Relaxed crystal structures

RbBaTaS4 (Pnma), relaxed in HSEsol:
{"group": "Pnma", "cell": {"a": 9.304, "b": 6.992, "c": 12.417}, "sites": [["Rb", "4c", 0.1357, 0.25, 0.086], ["Ba", "4c", 0.4821, 0.25, 0.8236], ["Ta", "4c", 0.2284, 0.25, 0.4203], ["S", "4c", 0.3074, 0.25, 0.5923], ["S", "4c", 0.4862, 0.25, 0.0829], ["S", "8d", 0.1876, 0.0102, 0.8354]]}

RbBaPO4 (Pnma), relaxed in HSEsol:
{"group": "Pnma", "cell": {"a": 7.751, "b": 5.677, "c": 9.983}, "sites": [["Rb", "4c", 0.1564, 0.25, 0.0866], ["Ba", "4c", 0.4953, 0.25, 0.8068], ["P", "4c", 0.2314, 0.25, 0.4158], ["O", "4c", 0.3001, 0.25, 0.5609], ["O", "4c", 0.5329, 0.25, 0.0823], ["O", "8d", 0.2949, 0.0275, 0.343]]}

TlBaPO4 (Pnma), relaxed in HSEsol:
{"group": "Pnma", "cell": {"a": 7.847, "b": 5.602, "c": 10.013}, "sites": [["Tl", "4c", 0.1582, 0.25, 0.0789], ["Ba", "4c", 0.4954, 0.25, 0.8022], ["P", "4c", 0.2271, 0.25, 0.4183], ["O", "4c", 0.294, 0.25, 0.5638], ["O", "4c", 0.5313, 0.25, 0.0805], ["O", "8d", 0.2912, 0.0233, 0.3476]]}

BaLaGaO4 (Pnma), relaxed in HSEsol:
{"group": "Pnma", "cell": {"a": 7.257, "b": 5.882, "c": 9.892}, "sites": [["Ba", "4c", 0.1503, 0.25, 0.0827], ["La", "4c", 0.5062, 0.25, 0.8009], ["Ga", "4c", 0.2171, 0.25, 0.4168], ["O", "4c", 0.3402, 0.25, 0.5801], ["O", "4c", 0.4753, 0.25, 0.0434], ["O", "8d", 0.2831, -0.0014, 0.319]]}

BaLaLuO4 (Pnma), relaxed in HSEsol:
{"group": "Pnma", "cell": {"a": 12.64, "b": 5.98, "c": 6.073}, "sites": [["Ba", "4c", 0.602, 0.25, 0.0014], ["La", "4c", 0.8949, 0.25, 0.987], ["Lu", "4c", 0.2485, 0.25, 0.0082], ["O", "4c", 0.4116, 0.25, 0.8867], ["O", "4c", 0.0688, 0.25, 0.0692], ["O", "8d", 0.2826, 0.0143, 0.2735]]}

BaSrHfO4 (Pnma), relaxed in HSEsol:
{"group": "Pnma", "cell": {"a": 12.896, "b": 5.785, "c": 5.838}, "sites": [["Ba", "4c", 0.5998, 0.25, 0.005], ["Sr", "4c", 0.8962, 0.25, 0.9849], ["Hf", "4c", 0.2478, 0.25, 0.0003], ["O", "4c", 0.406, 0.25, 0.9434], ["O", "4c", 0.0858, 0.25, 0.0279], ["O", "8d", 0.2628, 0.0048, 0.2534]]}

Ba2LuO3F (Pnma), relaxed in HSEsol:
{"group": "Pnma", "cell": {"a": 13.214, "b": 6.052, "c": 6.136}, "sites": [["Ba", "4c", 0.6175, 0.25, 0.0121], ["Ba", "4c", 0.8934, 0.25, 0.9933], ["Lu", "4c", 0.2362, 0.25, 0.0022], ["F", "4c", 0.4182, 0.25, 0.9533], ["O", "4c", 0.0795, 0.25, 0.0668], ["O", "8d", 0.2653, 0.0015, 0.2508]]}

BaPbHfO4 (Pnma), relaxed in HSEsol:
{"group": "Pnma", "cell": {"a": 13.044, "b": 5.798, "c": 5.864}, "sites": [["Ba", "4c", 0.6016, 0.25, 0.0291], ["Pb", "4c", 0.9053, 0.25, 0.9758], ["Hf", "4c", 0.2465, 0.25, -0.033], ["O", "4c", 0.4086, 0.25, 0.9065], ["O", "4c", 0.0889, 0.25, -0.018], ["O", "8d", 0.2552, -0.0066, 0.2014]]}

Ba2LuO3F (P4/nmm), relaxed in HSEsol:
{"group": "P4/nmm", "origin": 2, "cell": {"a": 4.261, "c": 13.475}, "sites": [["Ba", "2c", 0.25, 0.25, 0.8975], ["Ba", "2c", 0.25, 0.25, 0.6203], ["Lu", "2c", 0.25, 0.25, 0.2391], ["O", "2c", 0.25, 0.25, 0.0829], ["F", "2c", 0.25, 0.25, 0.4241], ["O", "4f", 0.75, 0.25, 0.2624]]}

Ba2LuO3F (P4/nmm), relaxed in HSEsol:
{"group": "P4/nmm", "origin": 2, "cell": {"a": 4.274, "c": 13.656}, "sites": [["Ba", "2c", 0.25, 0.25, 0.8956], ["Ba", "2c", 0.25, 0.25, 0.6142], ["Lu", "2c", 0.25, 0.25, 0.2301], ["O", "2c", 0.25, 0.25, 0.0798], ["F", "2b", 0.75, 0.25, 0.5], ["O", "4f", 0.75, 0.25, 0.2579]]}

TlBaAsO4 (Pnma), relaxed in HSEsol:
{"group": "Pnma", "cell": {"a": 7.864, "b": 5.836, "c": 10.299}, "sites": [["Tl", "4c", 0.1748, 0.25, 0.0762], ["Ba", "4c", 0.4984, 0.25, 0.7916], ["As", "4c", 0.2176, 0.25, 0.4211], ["O", "4c", 0.2942, 0.25, 0.5743], ["O", "4c", 0.5037, 0.25, 0.0721], ["O", "8d", 0.2828, 0.0104, 0.3456]]}

TlBaAsO4 (P212121), relaxed in HSEsol:
{"group": "P2_12_12_1", "cell": {"a": 7.839, "b": 5.921, "c": 10.238}, "sites": [["Tl", "4a", 0.6795, 0.2712, 0.671], ["Ba", "4a", 0.4993, 0.2706, 0.0399], ["As", "4a", 0.2176, 0.2625, 0.6697], ["O", "4a", 0.2981, 0.2394, 0.822], ["O", "4a", 0.0063, 0.3091, 0.6833], ["O", "4a", 0.2596, 0.0209, 0.5894], ["O", "4a", 0.2986, 0.4873, 0.5911]]}

TlBaPO4 (P-3m1), relaxed in HSEsol:
{"group": "P-3m1", "cell": {"a": 5.698, "c": 7.962}, "sites": [["Ba", "1a", 0, 0, 0], ["Ba", "1b", 0, 0, 0.5], ["Tl", "2d", "1/3", "2/3", 0.7988], ["P", "2d", "1/3", "2/3", 0.3084], ["O", "2d", "1/3", "2/3", 0.5002], ["O", "6i", 0.1862, 0.8138, 0.2429]]}

TlBaPO4 (Pnma), relaxed in HSEsol:
{"group": "Pnma", "cell": {"a": 6.768, "b": 5.818, "c": 11.774}, "sites": [["Ba", "4c", 0.1919, 0.25, 0.092], ["Tl", "4c", 0.378, 0.25, 0.7945], ["P", "4c", 0.1954, 0.25, 0.4217], ["O", "4c", 0.0778, 0.25, 0.5328], ["O", "4c", 0.5556, 0.25, 0.1813], ["O", "8d", 0.3291, 0.0354, 0.4162]]}
